Relaxed structures: I4/mcm TlInSe2(100) on R-3m KNdTe2(0001)

2 cells of TlInSe2(100) on 6 of KNdTe2(0001), with [010] along [1-100]; the film is strained by +0.4% and −1.4% in the plane and +0.6% along its normal. The learned potential PET-MAD placed the film on the substrate, for up to three pairs of terminations. DFT then relaxed up to 6 Å on each side of the interface, with the rest of the substrate held and the rest of the film rigid, and the same atoms of each slab alone.

The interface (24 In, 18 K, 18 Nd, 48 Se, 36 Te and 24 Tl atoms), relaxed in r2SCAN+rVV10:
168
Lattice="-6.8934 -3.9799 0 6.8934 -11.9398 0 0 0 64" pbc="T T F"
K 2.275 -11.956 7.107
K -0.023 -7.976 7.107
K -2.321 -3.996 7.107
Te 2.321 -9.275 9.034
Te 0.023 -5.295 9.034
Te -2.275 -1.315 9.034
Te -0.024 -13.282 9.057
Te -2.321 -9.302 9.057
Te -4.619 -5.322 9.057
Nd -0.019 -10.626 10.87
Nd 4.612 -10.608 10.866
Nd -2.317 -6.646 10.87
Nd 2.315 -6.628 10.866
Nd -4.615 -2.666 10.87
Nd 0.017 -2.648 10.866
Te 2.298 -11.94 12.681
Te 0 -7.96 12.681
Te 4.596 -7.96 12.681
Te -2.298 -3.98 12.681
Te 2.298 -3.98 12.681
Te 0 0 12.681
K 0 -13.266 14.967
K -2.298 -9.287 14.967
K 2.298 -9.287 14.967
K -4.596 -5.307 14.967
K 0 -5.307 14.967
K -2.298 -1.327 14.967
Te 0 -10.613 17.253
Te 4.596 -10.613 17.253
Te -2.298 -6.633 17.253
Te 2.298 -6.633 17.253
Te -4.596 -2.653 17.253
Te 0 -2.653 17.253
Nd 2.298 -11.94 19.024
Nd 0 -7.96 19.024
Nd 4.596 -7.96 19.024
Nd -2.298 -3.98 19.024
Nd 2.298 -3.98 19.024
Nd 0 0 19.024
Te 0 -13.266 20.796
Te -2.298 -9.287 20.796
Te 2.298 -9.287 20.796
Te -4.596 -5.307 20.796
Te 0 -5.307 20.796
Te -2.298 -1.327 20.796
K 0 -10.613 23.082
K 4.596 -10.613 23.082
K -2.298 -6.633 23.082
K 2.298 -6.633 23.082
K -4.596 -2.653 23.082
K 0 -2.653 23.082
Te 2.298 -11.94 25.368
Te 0 -7.96 25.368
Te 4.596 -7.96 25.368
Te -2.298 -3.98 25.368
Te 2.298 -3.98 25.368
Te 0 0 25.368
Nd -0.018 -13.282 27.149
Nd 4.609 -13.253 27.168
Nd -2.32 -9.295 27.152
Nd 2.311 -9.279 27.165
Nd -4.598 -5.308 27.151
Nd 0.018 -5.302 27.169
Te 2.277 -14.597 28.918
Te -0.03 -10.635 28.886
Te 4.609 -10.602 28.93
Te -2.312 -6.645 28.921
Te 2.313 -6.629 28.932
Te 0.04 -2.629 28.906
K -2.241 -3.932 30.931
K 2.246 -11.917 30.989
K -0.015 -8.035 30.98
Se 0.099 -10.699 33.711
Se 4.145 -12.387 33.772
Se 0.68 -6.35 33.801
Se -3.477 -4.811 33.848
Tl -1.353 -13.428 35.236
In 2.114 -11.52 35.159
In 0.372 -8.552 35.169
Tl 3.757 -6.515 35.241
In -1.384 -5.583 35.188
In -3.134 -2.606 35.181
Tl -4.852 -7.509 35.283
Tl 0.263 -0.559 35.263
Se 1.694 -13.707 36.571
Se 2.454 -9.332 36.575
Se -1.721 -7.794 36.575
Se -1.034 -3.374 36.578
Se 5.199 -11.722 37.79
Se -1.04 -11.366 37.791
Se 1.753 -5.757 37.791
Se -4.49 -5.398 37.795
In -1.37 -13.536 39.241
Tl 2.075 -11.543 39.224
In -3.092 -10.55 39.209
Tl 0.352 -8.557 39.228
In -4.816 -7.566 39.241
Tl -1.372 -5.573 39.224
In -6.539 -4.58 39.209
Tl -3.094 -2.587 39.228
Se 0.681 -14.355 40.648
Se 3.471 -8.736 40.645
Se -2.765 -8.385 40.648
Se 0.024 -2.766 40.645
Se 4.132 -12.364 41.865
Se 0.028 -10.725 41.861
Se 0.685 -6.394 41.865
Se -3.419 -4.755 41.861
Tl -1.371 -13.532 43.288
In 2.078 -11.545 43.27
Tl -3.095 -10.548 43.284
In 0.354 -8.561 43.301
Tl -4.818 -7.562 43.288
In -1.369 -5.575 43.27
Tl -6.542 -4.578 43.284
In -3.093 -2.591 43.301
Se 1.748 -13.711 44.705
Se 2.405 -9.38 44.708
Se -1.699 -7.741 44.705
Se -1.042 -3.41 44.708
Se 5.198 -11.72 45.921
Se -1.038 -11.369 45.925
Se 1.751 -5.75 45.921
Se -4.485 -5.399 45.925
Tl 2.075 -11.543 47.344
In -3.092 -10.55 47.33
Tl 0.352 -8.557 47.348
Tl -1.372 -5.573 47.344
In -6.539 -4.58 47.33
Tl -3.094 -2.587 47.348
In -1.37 -13.536 47.361
In -4.816 -7.566 47.361
Se 0.681 -14.355 48.768
Se 3.471 -8.736 48.765
Se -2.765 -8.385 48.768
Se 0.024 -2.766 48.765
Se 4.132 -12.364 49.985
Se 0.028 -10.725 49.981
Se 0.685 -6.394 49.985
Se -3.419 -4.755 49.981
Tl -1.371 -13.532 51.408
In 2.078 -11.545 51.389
Tl -3.095 -10.548 51.404
In 0.354 -8.561 51.421
Tl -4.818 -7.562 51.408
In -1.369 -5.575 51.389
Tl -6.542 -4.578 51.404
In -3.093 -2.591 51.421
Se 1.735 -13.723 52.804
Se 2.42 -9.37 52.807
Se -1.712 -7.753 52.804
Se -1.027 -3.4 52.807
Se 5.172 -11.743 54.073
Se -1.025 -11.342 54.074
Se 1.726 -5.773 54.073
Se -4.472 -5.372 54.074
Tl 2.08 -11.516 55.335
Tl 0.323 -8.55 55.344
Tl -1.366 -5.546 55.335
Tl -3.123 -2.58 55.344
In -1.366 -13.532 55.521
In -4.813 -7.562 55.521
In 3.791 -6.575 55.519
In 0.344 -0.606 55.519
Se 0.722 -14.324 56.834
Se 3.431 -8.778 56.829
Se -2.725 -8.354 56.834
Se -0.015 -2.809 56.829

The strained slab of I4/mcm TlInSe2(100) alone (24 In, 48 Se and 24 Tl atoms), relaxed in r2SCAN+rVV10:
96
Lattice="-6.8934 -3.9799 0 6.8934 -11.9398 0 0 0 38.4" pbc="T T F"
Se 4.164 -12.361 7.677
Se -0.008 -10.784 7.682
Se 0.718 -6.387 7.682
Se -3.46 -4.817 7.678
In 2.105 -11.521 8.998
In 0.311 -8.581 9.002
In -1.35 -5.555 8.993
In -3.146 -2.616 8.997
Tl -1.323 -13.369 9.181
Tl -4.79 -7.41 9.185
Tl 3.628 -6.529 9.174
Tl 0.168 -0.563 9.173
Se 1.71 -13.71 10.446
Se 2.407 -9.333 10.447
Se -1.735 -7.743 10.442
Se -1.05 -3.366 10.445
Se 5.172 -11.74 11.72
Se -1.027 -11.36 11.719
Se 1.727 -5.77 11.718
Se -4.475 -5.391 11.721
Tl 2.069 -11.543 13.113
In -3.098 -10.55 13.099
In 5.517 -9.556 13.13
Tl 0.346 -8.557 13.117
Tl -1.378 -5.573 13.113
In -6.545 -4.58 13.099
In 2.071 -3.587 13.13
Tl -3.101 -2.587 13.117
Se 0.675 -14.355 14.538
Se 3.465 -8.736 14.534
Se -2.772 -8.386 14.538
Se 0.018 -2.766 14.534
Se 4.125 -12.364 15.755
Se 0.021 -10.725 15.751
Se 0.678 -6.394 15.755
Se -3.426 -4.755 15.751
Tl -1.378 -13.532 17.177
In 2.072 -11.545 17.159
In 0.347 -8.561 17.191
Tl 3.792 -6.568 17.173
In -1.375 -5.575 17.159
Tl 2.069 -3.582 17.177
In -3.1 -2.591 17.191
Tl 0.345 -0.599 17.173
Se 1.741 -13.711 18.594
Se 2.398 -9.38 18.598
Se -1.706 -7.741 18.594
Se -1.048 -3.411 18.598
Se 5.191 -11.72 19.811
Se -1.045 -11.369 19.815
Se 1.745 -5.75 19.811
Se -4.492 -5.399 19.815
Tl 2.069 -11.543 21.233
In -3.098 -10.55 21.219
Tl 0.346 -8.557 21.238
Tl -1.378 -5.573 21.233
In -6.545 -4.58 21.219
Tl -3.101 -2.587 21.238
In 5.517 -9.556 21.25
In 2.071 -3.587 21.25
Se 0.675 -14.355 22.658
Se 3.465 -8.736 22.654
Se -2.772 -8.386 22.658
Se 0.018 -2.766 22.654
Se 4.125 -12.364 23.875
Se 0.021 -10.725 23.871
Se 0.678 -6.394 23.875
Se -3.426 -4.755 23.871
Tl -1.378 -13.532 25.297
In 2.072 -11.545 25.279
In 0.347 -8.561 25.311
Tl 3.792 -6.568 25.293
In -1.375 -5.575 25.279
Tl 2.069 -3.582 25.297
In -3.1 -2.591 25.311
Tl 0.345 -0.599 25.293
Se 1.729 -13.723 26.694
Se 2.413 -9.37 26.696
Se -1.718 -7.753 26.694
Se -1.034 -3.4 26.696
Se 5.166 -11.743 27.962
Se -1.032 -11.342 27.963
Se 1.719 -5.773 27.962
Se -4.479 -5.372 27.963
Tl 2.074 -11.516 29.224
Tl 0.317 -8.55 29.233
Tl -1.373 -5.546 29.224
Tl -3.13 -2.58 29.233
In -1.372 -13.532 29.411
In -4.819 -7.562 29.411
In 3.784 -6.576 29.408
In 0.338 -0.606 29.408
Se 0.715 -14.324 30.723
Se 3.425 -8.779 30.718
Se -2.731 -8.354 30.723
Se -0.022 -2.809 30.718
